Relaxed structures from a DFT study of CH2CC adsorbed on Sc/Si-terminated ScSi(010) (axes c < a < b)

They can include metastable forms and reference structures, such as a clean host or a free molecule. Learned potentials proposed many of the starting structures, and made any amorphous part.

A slab (C3H2Sc32Si32), relaxed in rev-vdW-DF2 with the first 32 atoms held:
69
Lattice="10.8048 0 0 -0.896 10.7675 0 0 0 25" pbc="T T F"
Sc 0.619 0.673 6
Sc 6.022 0.673 6
Sc 3.096 3.365 6
Sc 8.499 3.365 6
Sc 0.171 6.057 6
Sc 5.574 6.057 6
Sc 2.648 8.749 6
Sc 8.051 8.749 6
Si 3.321 0.673 6.562
Si 8.723 0.673 6.562
Si 0.395 3.365 6.562
Si 5.798 3.365 6.562
Si 2.873 6.057 6.562
Si 8.275 6.057 6.562
Si -0.053 8.749 6.562
Si 5.35 8.749 6.562
Si 4.559 2.019 8.182
Si 9.961 2.019 8.182
Si 1.634 4.711 8.182
Si 7.036 4.711 8.182
Si 4.111 7.403 8.182
Si 9.514 7.403 8.182
Si 1.186 10.095 8.182
Si 6.588 10.095 8.182
Sc 1.858 2.019 8.744
Sc 7.26 2.019 8.744
Sc 4.335 4.711 8.744
Sc 9.738 4.711 8.744
Sc 1.41 7.403 8.744
Sc 6.812 7.403 8.744
Sc 3.887 10.095 8.744
Sc 9.289 10.095 8.744
Sc 4.529 2.02 10.945
Sc 9.982 2.009 10.922
Sc 1.676 4.716 10.949
Sc 7.017 4.736 10.906
Sc 1.175 10.101 10.948
Sc 4.119 7.387 10.953
Sc 9.51 7.446 10.95
Sc 6.597 10.074 10.958
Si 7.203 1.972 11.394
Si 9.804 4.791 11.433
Si 1.859 2.03 11.531
Si 4.346 4.695 11.543
Si 1.412 7.406 11.498
Si 6.824 7.407 11.533
Si 3.887 10.09 11.498
Si 9.274 10.11 11.544
Si 8.492 3.385 12.722
Si 6.01 0.661 13.137
Si 0.622 0.667 13.152
Si 3.106 3.358 13.207
Si 0.169 6.055 13.17
Si 5.576 6.052 13.172
Si 2.649 8.745 13.171
Si 8.047 8.764 13.217
Sc 3.323 0.666 13.598
Sc 8.259 5.934 13.635
Sc 2.86 6.06 13.605
Sc -0.04 8.739 13.599
Sc 5.346 8.749 13.603
Sc 8.712 0.933 13.738
Sc 0.29 3.336 13.707
Sc 6.016 3.36 13.689
C 8.092 3.305 14.583
C 9.206 2.715 15.194
C 10.191 3.137 16.06
H 0.126 2.424 16.442
H 10.123 4.093 16.6

A slab (C3H2Sc32Si32), relaxed in rev-vdW-DF2 with the first 32 atoms held:
69
Lattice="10.8048 0 0 -0.896 10.7675 0 0 0 25" pbc="T T F"
Sc 0.619 0.673 6
Sc 6.022 0.673 6
Sc 3.096 3.365 6
Sc 8.499 3.365 6
Sc 0.171 6.057 6
Sc 5.574 6.057 6
Sc 2.648 8.749 6
Sc 8.051 8.749 6
Si 3.321 0.673 6.562
Si 8.723 0.673 6.562
Si 0.395 3.365 6.562
Si 5.798 3.365 6.562
Si 2.873 6.057 6.562
Si 8.275 6.057 6.562
Si -0.053 8.749 6.562
Si 5.35 8.749 6.562
Si 4.559 2.019 8.182
Si 9.961 2.019 8.182
Si 1.634 4.711 8.182
Si 7.036 4.711 8.182
Si 4.111 7.403 8.182
Si 9.514 7.403 8.182
Si 1.186 10.095 8.182
Si 6.588 10.095 8.182
Sc 1.858 2.019 8.744
Sc 7.26 2.019 8.744
Sc 4.335 4.711 8.744
Sc 9.738 4.711 8.744
Sc 1.41 7.403 8.744
Sc 6.812 7.403 8.744
Sc 3.887 10.095 8.744
Sc 9.289 10.095 8.744
Sc 4.578 1.994 10.906
Sc 9.919 2.013 10.949
Sc 1.613 4.722 10.921
Sc 7.067 4.71 10.945
Sc 9.525 7.397 10.948
Sc 4.103 7.424 10.958
Sc 1.19 10.052 10.95
Sc 6.58 10.11 10.953
Si 1.791 1.939 11.432
Si 4.393 4.759 11.394
Si 7.25 2.035 11.543
Si 9.737 4.7 11.532
Si 1.425 7.388 11.544
Si 6.813 7.408 11.498
Si 3.875 10.091 11.533
Si 9.287 10.091 11.498
Si 3.103 3.346 12.719
Si 5.586 6.068 13.137
Si 0.622 0.676 13.17
Si 6.019 0.678 13.173
Si 8.489 3.372 13.207
Si 0.169 6.063 13.153
Si 2.652 8.734 13.217
Si 8.05 8.752 13.171
Sc 8.735 0.67 13.606
Sc 3.336 0.798 13.636
Sc 8.272 6.065 13.598
Sc 5.354 8.749 13.603
Sc -0.065 8.758 13.599
Sc 0.503 3.395 13.708
Sc 5.578 3.369 13.689
Sc 2.883 5.797 13.738
C 3.498 3.42 14.581
C 2.389 4.018 15.194
C 1.405 3.6 16.065
H 0.667 4.316 16.446
H 1.474 2.644 16.605

A slab (C3H2Sc32Si32), relaxed in rev-vdW-DF2 with the first 32 atoms held:
69
Lattice="10.8048 0 0 -0.896 10.7675 0 0 0 25" pbc="T T F"
Sc 0.619 0.673 6
Sc 6.022 0.673 6
Sc 3.096 3.365 6
Sc 8.499 3.365 6
Sc 0.171 6.057 6
Sc 5.574 6.057 6
Sc 2.648 8.749 6
Sc 8.051 8.749 6
Si 3.321 0.673 6.562
Si 8.723 0.673 6.562
Si 0.395 3.365 6.562
Si 5.798 3.365 6.562
Si 2.873 6.057 6.562
Si 8.275 6.057 6.562
Si -0.053 8.749 6.562
Si 5.35 8.749 6.562
Si 4.559 2.019 8.182
Si 9.961 2.019 8.182
Si 1.634 4.711 8.182
Si 7.036 4.711 8.182
Si 4.111 7.403 8.182
Si 9.514 7.403 8.182
Si 1.186 10.095 8.182
Si 6.588 10.095 8.182
Sc 1.858 2.019 8.744
Sc 7.26 2.019 8.744
Sc 4.335 4.711 8.744
Sc 9.738 4.711 8.744
Sc 1.41 7.403 8.744
Sc 6.812 7.403 8.744
Sc 3.887 10.095 8.744
Sc 9.289 10.095 8.744
Sc 9.978 2.01 10.944
Sc 4.562 2.057 10.942
Sc 1.63 4.671 10.938
Sc 7.022 4.728 10.946
Sc 4.134 7.39 10.931
Sc 9.477 7.401 10.946
Sc 1.176 10.101 10.904
Sc 6.614 10.103 10.945
Si 1.346 7.348 11.424
Si 1.874 2.004 11.525
Si 7.261 2.03 11.482
Si 4.321 4.719 11.524
Si 9.728 4.71 11.492
Si 6.805 7.419 11.537
Si 9.3 10.08 11.527
Si 3.913 10.155 11.47
Si 2.655 8.687 12.807
Si 0.628 0.665 13.147
Si 6.042 0.718 13.14
Si 0.151 6.039 13.144
Si 3.096 3.344 13.195
Si 8.495 3.367 13.157
Si 5.563 6.067 13.191
Si 8.065 8.75 13.199
Sc 8.721 0.682 13.58
Sc 0.386 3.361 13.584
Sc 5.799 3.369 13.594
Sc 2.837 6.083 13.602
Sc 8.274 6.052 13.595
Sc 3.332 0.491 13.721
Sc 0.128 8.77 13.687
Sc 5.298 8.808 13.701
C 2.137 9.024 14.62
C 3.271 9.581 15.174
C 4.365 9.181 15.923
H 5.064 9.931 16.31
H 4.36 8.216 16.456

A slab (C3H2Sc32Si32), relaxed in rev-vdW-DF2 with the first 32 atoms held:
69
Lattice="10.8048 0 0 -0.896 10.7675 0 0 0 25" pbc="T T F"
Sc 0.619 0.673 6
Sc 6.022 0.673 6
Sc 3.096 3.365 6
Sc 8.499 3.365 6
Sc 0.171 6.057 6
Sc 5.574 6.057 6
Sc 2.648 8.749 6
Sc 8.051 8.749 6
Si 3.321 0.673 6.562
Si 8.723 0.673 6.562
Si 0.395 3.365 6.562
Si 5.798 3.365 6.562
Si 2.873 6.057 6.562
Si 8.275 6.057 6.562
Si -0.053 8.749 6.562
Si 5.35 8.749 6.562
Si 4.559 2.019 8.182
Si 9.961 2.019 8.182
Si 1.634 4.711 8.182
Si 7.036 4.711 8.182
Si 4.111 7.403 8.182
Si 9.514 7.403 8.182
Si 1.186 10.095 8.182
Si 6.588 10.095 8.182
Sc 1.858 2.019 8.744
Sc 7.26 2.019 8.744
Sc 4.335 4.711 8.744
Sc 9.738 4.711 8.744
Sc 1.41 7.403 8.744
Sc 6.812 7.403 8.744
Sc 3.887 10.095 8.744
Sc 9.289 10.095 8.744
Sc 9.957 2.023 10.931
Sc 1.621 4.721 10.921
Sc 4.115 7.399 10.931
Sc 9.517 7.407 10.94
Sc 6.599 10.083 10.921
Sc 4.553 2.013 10.954
Sc 7.026 4.699 10.953
Sc 1.195 10.105 10.959
Si 1.85 2.023 11.501
Si 7.257 2.013 11.5
Si 4.329 4.707 11.5
Si 9.722 4.713 11.503
Si 1.416 7.417 11.501
Si 6.816 7.388 11.503
Si 3.892 10.087 11.501
Si 9.303 10.101 11.501
Si 6.063 0.631 13.082
Si 0.628 0.687 13.149
Si 3.052 3.402 13.083
Si 2.662 8.759 13.149
Si 8.471 3.36 13.164
Si 5.571 6.029 13.165
Si 0.164 6.075 13.159
Si 8.069 8.743 13.159
Sc 8.732 0.663 13.575
Sc 0.376 3.382 13.574
Sc 2.862 6.065 13.575
Sc 8.271 6.053 13.595
Sc 5.369 8.731 13.574
Sc -0.027 8.777 13.616
Sc 3.4 0.76 13.84
Sc 5.697 3.256 13.788
C 4.664 2.134 15.388
C 3.917 1.321 16.012
C 2.989 0.314 16.228
H 1.99 0.586 16.588
H 2.445 10.108 16.59

A slab (C3H2Sc32Si32), relaxed in rev-vdW-DF2 with the first 32 atoms held:
69
Lattice="10.8048 0 0 -0.896 10.7675 0 0 0 25" pbc="T T F"
Sc 0.619 0.673 6
Sc 6.022 0.673 6
Sc 3.096 3.365 6
Sc 8.499 3.365 6
Sc 0.171 6.057 6
Sc 5.574 6.057 6
Sc 2.648 8.749 6
Sc 8.051 8.749 6
Si 3.321 0.673 6.562
Si 8.723 0.673 6.562
Si 0.395 3.365 6.562
Si 5.798 3.365 6.562
Si 2.873 6.057 6.562
Si 8.275 6.057 6.562
Si -0.053 8.749 6.562
Si 5.35 8.749 6.562
Si 4.559 2.019 8.182
Si 9.961 2.019 8.182
Si 1.634 4.711 8.182
Si 7.036 4.711 8.182
Si 4.111 7.403 8.182
Si 9.514 7.403 8.182
Si 1.186 10.095 8.182
Si 6.588 10.095 8.182
Sc 1.858 2.019 8.744
Sc 7.26 2.019 8.744
Sc 4.335 4.711 8.744
Sc 9.738 4.711 8.744
Sc 1.41 7.403 8.744
Sc 6.812 7.403 8.744
Sc 3.887 10.095 8.744
Sc 9.289 10.095 8.744
Sc 4.541 2.032 10.946
Sc 9.955 1.992 10.945
Sc 1.649 4.689 10.931
Sc 6.999 4.705 10.942
Sc 4.15 7.41 10.938
Sc 9.506 7.412 10.904
Sc 1.184 10.131 10.946
Sc 6.599 10.079 10.944
Si 1.459 7.471 11.424
Si 1.841 2.025 11.537
Si 7.249 2.017 11.482
Si 4.325 4.724 11.524
Si 9.679 4.679 11.47
Si 6.828 7.388 11.525
Si 3.887 10.104 11.492
Si 9.304 10.085 11.527
Si 0.233 6.055 12.807
Si 8.455 3.341 13.14
Si 8.059 8.741 13.147
Si 2.664 8.771 13.144
Si 0.619 0.659 13.2
Si 6.019 0.677 13.157
Si 3.085 3.375 13.191
Si 5.594 6.059 13.195
Sc 3.325 0.674 13.595
Sc 8.713 0.674 13.58
Sc 5.793 3.364 13.594
Sc 2.843 6.09 13.602
Sc 5.353 8.758 13.584
Sc 0.332 3.412 13.701
Sc 8.457 6.061 13.721
Sc -0.059 8.567 13.686
C -0.145 6.544 14.619
C 10.199 5.368 15.175
C -0.118 4.311 15.923
H 9.996 3.553 16.311
H 0.843 4.395 16.457
